Relaxed structures from a DFT study of CHC adsorbed on Ni(111)

They can include metastable forms and reference structures, such as a clean host or a free molecule. Learned potentials proposed many of the starting structures, and made any amorphous part.

A slab (C2HNi64, net moment 38.7 μB), relaxed in rev-vdW-DF2 with the first 32 atoms held:
67
Lattice="9.8909 0 0 -4.9455 8.5658 0 0 0 22.5" pbc="T T F"
Ni 0 0 6
Ni 2.473 0 6
Ni 4.946 0 6
Ni 7.418 0 6
Ni -1.236 2.141 6
Ni 1.236 2.141 6
Ni 3.709 2.141 6
Ni 6.182 2.141 6
Ni -2.473 4.283 6
Ni 0 4.283 6
Ni 2.473 4.283 6
Ni 4.946 4.283 6
Ni -3.709 6.424 6
Ni -1.236 6.424 6
Ni 1.236 6.424 6
Ni 3.709 6.424 6
Ni 0 1.428 8.019
Ni 2.473 1.428 8.019
Ni 4.946 1.428 8.019
Ni 7.418 1.428 8.019
Ni -1.236 3.569 8.019
Ni 1.236 3.569 8.019
Ni 3.709 3.569 8.019
Ni 6.182 3.569 8.019
Ni -2.473 5.71 8.019
Ni 0 5.71 8.019
Ni 2.473 5.71 8.019
Ni 4.946 5.71 8.019
Ni -3.709 7.852 8.019
Ni -1.236 7.852 8.019
Ni 1.236 7.852 8.019
Ni 3.709 7.852 8.019
Ni 1.242 0.706 10.035
Ni 3.715 0.711 10.028
Ni 6.189 0.712 10.029
Ni 8.662 0.707 10.035
Ni 0.005 2.847 10.024
Ni 2.478 2.849 10.031
Ni 4.951 2.86 10.022
Ni 7.424 2.851 10.032
Ni -1.22 4.982 10.047
Ni 1.23 4.982 10.047
Ni 3.711 5.001 10.027
Ni 6.19 5 10.027
Ni -2.464 7.129 10.029
Ni 0.006 7.129 10.03
Ni 2.476 7.13 10.029
Ni 4.951 7.156 10.048
Ni 3.756 2.136 12.021
Ni 6.151 2.14 12.021
Ni 2.514 4.3 12.021
Ni 4.952 4.292 12.024
Ni 7.39 4.302 12.021
Ni -3.705 6.434 12.028
Ni -1.227 6.416 12.028
Ni 1.243 6.414 12.029
Ni 3.72 6.433 12.028
Ni -2.426 8.53 12.026
Ni 2.443 8.53 12.025
Ni 0.009 8.55 12.03
Ni 0.01 0.014 12.131
Ni 1.365 2.103 12.056
Ni 8.543 2.103 12.057
Ni 0.007 4.29 12.147
C 0.009 2.821 13.201
C 0.009 1.488 13.496
H 0.005 0.994 14.475

A slab (C2HNi64, net moment 38.7 μB), relaxed in rev-vdW-DF2 with the first 32 atoms held:
67
Lattice="9.8909 0 0 -4.9455 8.5658 0 0 0 22.5" pbc="T T F"
Ni 0 0 6
Ni 2.473 0 6
Ni 4.946 0 6
Ni 7.418 0 6
Ni -1.236 2.141 6
Ni 1.236 2.141 6
Ni 3.709 2.141 6
Ni 6.182 2.141 6
Ni -2.473 4.283 6
Ni 0 4.283 6
Ni 2.473 4.283 6
Ni 4.946 4.283 6
Ni -3.709 6.424 6
Ni -1.236 6.424 6
Ni 1.236 6.424 6
Ni 3.709 6.424 6
Ni 0 1.428 8.019
Ni 2.473 1.428 8.019
Ni 4.946 1.428 8.019
Ni 7.418 1.428 8.019
Ni -1.236 3.569 8.019
Ni 1.236 3.569 8.019
Ni 3.709 3.569 8.019
Ni 6.182 3.569 8.019
Ni -2.473 5.71 8.019
Ni 0 5.71 8.019
Ni 2.473 5.71 8.019
Ni 4.946 5.71 8.019
Ni -3.709 7.852 8.019
Ni -1.236 7.852 8.019
Ni 1.236 7.852 8.019
Ni 3.709 7.852 8.019
Ni 1.236 0.708 10.02
Ni 3.716 0.709 10.03
Ni 6.19 0.713 10.031
Ni 8.652 0.707 10.025
Ni 0.009 2.848 10.022
Ni 2.479 2.853 10.029
Ni 4.957 2.856 10.031
Ni 7.431 2.869 10.047
Ni -1.227 4.996 10.026
Ni 1.24 4.992 10.041
Ni 3.719 4.994 10.032
Ni 6.204 4.992 10.047
Ni -2.471 7.14 10.022
Ni 0.003 7.133 10.039
Ni 4.943 7.131 10.024
Ni 2.456 7.121 10.058
Ni 2.463 0.022 12.016
Ni 4.958 0.038 12.025
Ni 1.261 2.111 12.016
Ni 3.729 2.143 12.028
Ni 8.662 2.094 12.021
Ni 6.2 2.153 12.03
Ni 2.522 4.261 12.026
Ni 4.971 4.28 12.031
Ni 3.72 6.418 12.028
Ni 6.151 6.442 12.02
Ni 2.48 8.564 12.029
Ni 4.946 8.559 12.024
Ni 0.029 4.171 12.063
Ni -2.438 4.296 12.14
Ni 1.272 6.436 12.146
Ni -1.31 6.495 12.061
C 0.013 5.707 13.22
C -1.14 5.045 13.516
H -1.583 4.791 14.486
